Relaxed structures from a DFT study of Zn on Rh's site at the coherent twin boundary on (111) in Rh (Fm-3m)

They can include metastable forms and reference structures, such as a clean host or a free molecule. Learned potentials proposed many of the starting structures, and made any amorphous part.

A guest at one site (Rh191Zn), relaxed in r2SCAN:
192
Lattice="8.0634 -4.6554 0 0 9.3109 0 0 0 35.1183" pbc="T T T"
Rh 4.032 -2.328 -0.002
Rh 6.722 -2.332 -0.002
Zn 0 0 -0.002
Rh 2.683 0 -0.002
Rh 5.376 0 -0.002
Rh 1.341 2.323 -0.002
Rh 4.032 2.328 -0.002
Rh 6.722 2.332 -0.002
Rh 0 4.655 -0.002
Rh 2.688 4.655 -0.002
Rh 5.381 4.655 -0.002
Rh 1.341 6.988 -0.002
Rh 5.381 -3.107 2.187
Rh 1.345 -0.776 2.198
Rh 4.032 -0.78 2.191
Rh 6.723 -0.774 2.191
Rh 2.682 1.548 2.187
Rh 0 1.553 2.198
Rh 5.372 1.553 2.191
Rh 1.341 3.882 2.191
Rh 4.031 3.876 2.191
Rh 6.719 3.879 2.198
Rh 0 6.214 2.187
Rh 2.692 6.209 2.191
Rh 6.721 -3.88 4.39
Rh 2.69 -1.553 4.396
Rh 5.38 -1.553 4.388
Rh 1.343 0.775 4.39
Rh 4.029 0.772 4.388
Rh 6.718 0.78 4.388
Rh 0 3.106 4.396
Rh 2.683 3.103 4.388
Rh 5.373 3.102 4.396
Rh 1.346 5.436 4.388
Rh 4.035 5.428 4.388
Rh 0 7.761 4.39
Rh 4.029 -2.326 6.571
Rh 6.718 -2.328 6.58
Rh 0 0 6.574
Rh 2.688 0.001 6.58
Rh 5.376 0 6.578
Rh 1.345 2.327 6.58
Rh 4.034 2.329 6.571
Rh 6.72 2.327 6.58
Rh 0 4.652 6.571
Rh 2.688 4.655 6.578
Rh 5.375 4.657 6.58
Rh 1.343 6.982 6.58
Rh 5.376 -3.104 8.776
Rh 1.343 -0.776 8.777
Rh 4.032 -0.776 8.777
Rh 6.719 -0.776 8.777
Rh 0 1.551 8.777
Rh 2.687 1.552 8.776
Rh 5.376 1.552 8.777
Rh 1.344 3.879 8.777
Rh 4.032 3.88 8.777
Rh 6.72 3.88 8.777
Rh 0 6.208 8.776
Rh 2.688 6.207 8.777
Rh 4.032 -2.328 10.977
Rh 6.72 -2.327 10.978
Rh 0 0 10.977
Rh 2.688 0 10.978
Rh 5.376 0 10.976
Rh 1.344 2.328 10.978
Rh 4.032 2.328 10.977
Rh 6.719 2.328 10.978
Rh 0 4.655 10.977
Rh 2.688 4.655 10.976
Rh 5.375 4.655 10.978
Rh 1.344 6.983 10.978
Rh 6.719 -3.879 13.165
Rh 2.688 -1.552 13.165
Rh 5.376 -1.552 13.165
Rh 1.344 0.776 13.165
Rh 4.032 0.776 13.165
Rh 6.719 0.776 13.165
Rh 0 3.104 13.165
Rh 2.688 3.104 13.165
Rh 5.376 3.104 13.165
Rh 1.344 5.431 13.165
Rh 4.032 5.431 13.165
Rh 0 7.759 13.165
Rh 5.376 -3.104 15.361
Rh 1.344 -0.776 15.361
Rh 4.032 -0.776 15.361
Rh 6.72 -0.776 15.361
Rh 0 1.552 15.361
Rh 2.688 1.552 15.361
Rh 5.375 1.552 15.361
Rh 1.344 3.88 15.361
Rh 4.032 3.879 15.361
Rh 6.719 3.879 15.361
Rh 0 6.208 15.361
Rh 2.688 6.207 15.361
Rh 4.032 -2.328 17.557
Rh 6.72 -2.328 17.557
Rh 0 0 17.557
Rh 2.688 0 17.557
Rh 5.376 0 17.557
Rh 1.344 2.328 17.557
Rh 4.032 2.328 17.557
Rh 6.72 2.328 17.557
Rh 0 4.655 17.557
Rh 2.688 4.655 17.557
Rh 5.376 4.655 17.557
Rh 1.344 6.983 17.557
Rh 6.719 -3.879 19.752
Rh 2.688 -1.552 19.752
Rh 5.375 -1.552 19.753
Rh 1.344 0.776 19.752
Rh 4.032 0.776 19.753
Rh 6.72 0.776 19.753
Rh 0 3.103 19.752
Rh 2.688 3.103 19.753
Rh 5.376 3.104 19.752
Rh 1.344 5.431 19.753
Rh 4.032 5.432 19.753
Rh 0 7.759 19.752
Rh 5.376 -3.104 21.949
Rh 1.344 -0.776 21.949
Rh 4.032 -0.776 21.949
Rh 6.719 -0.776 21.949
Rh 0 1.552 21.949
Rh 2.688 1.552 21.949
Rh 5.376 1.552 21.949
Rh 1.344 3.88 21.949
Rh 4.032 3.88 21.949
Rh 6.719 3.879 21.949
Rh 0 6.207 21.949
Rh 2.688 6.207 21.949
Rh 4.032 -2.328 24.137
Rh 6.719 -2.328 24.136
Rh 0 0 24.137
Rh 2.688 0 24.136
Rh 5.376 0 24.138
Rh 1.344 2.328 24.136
Rh 4.032 2.328 24.137
Rh 6.72 2.327 24.136
Rh 0 4.656 24.137
Rh 2.688 4.655 24.138
Rh 5.375 4.656 24.136
Rh 1.344 6.983 24.136
Rh 6.72 -3.88 26.337
Rh 2.687 -1.552 26.338
Rh 5.376 -1.552 26.337
Rh 1.343 0.776 26.337
Rh 4.032 0.776 26.337
Rh 6.719 0.776 26.337
Rh 0 3.103 26.338
Rh 2.688 3.104 26.337
Rh 5.376 3.104 26.338
Rh 1.344 5.432 26.337
Rh 4.032 5.431 26.337
Rh 0 7.76 26.337
Rh 4.034 -2.329 28.543
Rh 6.72 -2.327 28.534
Rh 0 0 28.539
Rh 2.688 -0.001 28.534
Rh 5.376 0 28.536
Rh 1.343 2.329 28.534
Rh 4.029 2.326 28.543
Rh 6.718 2.328 28.534
Rh 0 4.658 28.543
Rh 2.688 4.655 28.536
Rh 5.375 4.654 28.534
Rh 1.345 6.983 28.534
Rh 5.373 -3.102 30.718
Rh 1.343 -0.775 30.724
Rh 4.029 -0.772 30.726
Rh 6.718 -0.78 30.726
Rh 0 1.55 30.724
Rh 2.69 1.553 30.718
Rh 5.38 1.553 30.726
Rh 1.346 3.875 30.726
Rh 4.035 3.883 30.726
Rh 6.721 3.88 30.724
Rh 0 6.204 30.718
Rh 2.683 6.208 30.726
Rh 6.719 -3.879 32.916
Rh 5.372 -1.553 32.922
Rh 2.682 -1.548 32.926
Rh 1.345 0.776 32.916
Rh 4.032 0.78 32.922
Rh 6.723 0.774 32.922
Rh 0 3.097 32.926
Rh 2.692 3.102 32.922
Rh 5.381 3.107 32.926
Rh 1.341 5.429 32.922
Rh 4.031 5.435 32.922
Rh 0 7.758 32.916
